Relaxed crystal structures

BiMnTeO6 (C2/c), relaxed in r2SCAN+U:
{"group": "C2/c", "cell": {"a": 5.343, "b": 8.842, "c": 9.944, "beta": 91.58}, "sites": [["Bi", "4a", 0, 0, 0], ["Mn", "4e", 0, 0.3295, 0.25], ["Te", "4e", 0, 0.6663, 0.25], ["O", "8f", 0.3716, -0.0028, 0.1428], ["O", "8f", 0.8075, 0.1772, 0.1481], ["O", "8f", 0.8364, 0.8077, 0.1347]]}

MnSn2O6 (P-421m), relaxed in r2SCAN+U:
{"group": "P-42_1m", "cell": {"a": 4.636, "c": 9.326}, "sites": [["Mn", "2c", 0, 0.5, 0.0773], ["Sn", "2c", 0, 0.5, 0.411], ["Sn", "2c", 0, 0.5, 0.7611], ["O", "4e", 0.2987, 0.7987, 0.0709], ["O", "4e", 0.3074, 0.8074, 0.4135], ["O", "4e", 0.3122, 0.8122, 0.7659]]}

MnTaO4 (P21/c), relaxed in r2SCAN+U:
{"group": "P2_1/c", "cell": {"a": 5.992, "b": 4.775, "c": 5.561, "beta": 121.46}, "sites": [["Mn", "2a", 0, 0, 0], ["Ta", "2b", 0.5, 0, 0], ["O", "4e", 0.1553, 0.3197, 0.3164], ["O", "4e", 0.6412, 0.3018, 0.2954]]}
